Relaxed surfaces of Zr2AuZn16 (R3m)

Miller indices refer to the conventional cell with roughly a = 8.8 Å, c = 13.0 Å. A slab's termination, or an adsorbate's site, needn't be the most stable one. Unless it was free, the lattice is the bulk crystal's, which may come from another functional.

A (0001) slab (2 Au, 32 Zn and 4 Zr atoms), relaxed in r2SCAN with the first 18 atoms held:
38
Lattice="8.7402 0 0 -4.3701 7.5692 0 0 0 22.2929" pbc="T T F"
Zn 0 2.622 9.509
Zn -2.1 6.258 9.509
Zn 2.1 6.258 9.509
Zn 2.21 1.276 9.704
Zn 6.53 1.276 9.704
Zn 4.37 5.017 9.704
Zn -2.107 3.829 9.898
Zn 2.107 3.829 9.898
Zn 0 7.48 9.898
Au 0 0 10.529
Zn -1.317 2.29 11.832
Zn 1.317 2.29 11.832
Zr 0 5.046 11.764
Zn -3.046 5.283 11.832
Zn 3.046 5.283 11.832
Zn -1.728 7.565 11.832
Zn 1.728 7.565 11.832
Zr 4.37 2.523 11.857
Zn 3.021 0.153 7.407
Zn 5.719 0.153 7.407
Zn 1.643 2.539 7.407
Zn 7.097 2.539 7.407
Zn 2.992 4.876 7.407
Zn 5.748 4.876 7.407
Zr 0 0 7.764
Zr 0 5.046 7.976
Zn 4.37 2.523 8.634
Zn 4.37 0.046 13.798
Zn 2.225 3.762 13.798
Zn 6.515 3.762 13.798
Zn 2.243 1.295 14.055
Zn 6.497 1.295 14.055
Zn 4.37 4.979 14.055
Zn 0 2.507 14.211
Zn -2.199 6.316 14.211
Zn 2.199 6.316 14.211
Zn 0 0 14.408
Au 0 5.046 14.546

A (0001) slab (2 Au, 32 Zn and 4 Zr atoms), relaxed in r2SCAN with the first 19 atoms held:
38
Lattice="8.7402 0 0 -4.3701 7.5692 0 0 0 22.2929" pbc="T T F"
Zn 3.021 0.153 6.157
Zn 5.719 0.153 6.157
Zn 1.643 2.539 6.157
Zn 7.097 2.539 6.157
Zn 2.992 4.876 6.157
Zn 5.748 4.876 6.157
Zr 0 0 6.514
Zr 0 5.046 6.726
Zn 4.37 2.523 7.384
Zn 0 2.622 8.259
Zn -2.1 6.258 8.259
Zn 2.1 6.258 8.259
Zn 2.21 1.276 8.454
Zn 6.53 1.276 8.454
Zn 4.37 5.017 8.454
Zn -2.107 3.829 8.648
Zn 2.107 3.829 8.648
Zn 0 7.48 8.648
Au 0 0 9.279
Zr 0 5.046 10.278
Zn -1.301 2.315 10.614
Zn 1.301 2.315 10.614
Zn -3.015 5.285 10.614
Zn 3.015 5.285 10.614
Zn -1.714 7.538 10.614
Zn 1.714 7.538 10.614
Zr 4.37 2.523 10.736
Zn 4.37 0.041 12.592
Zn 2.221 3.764 12.592
Zn 6.519 3.764 12.592
Zn 2.243 1.295 12.811
Zn 6.497 1.295 12.811
Zn 4.37 4.98 12.811
Zn 0 2.505 13.032
Zn -2.2 6.317 13.032
Zn 2.2 6.317 13.032
Zn 0 0 13.165
Au 0 5.046 13.189
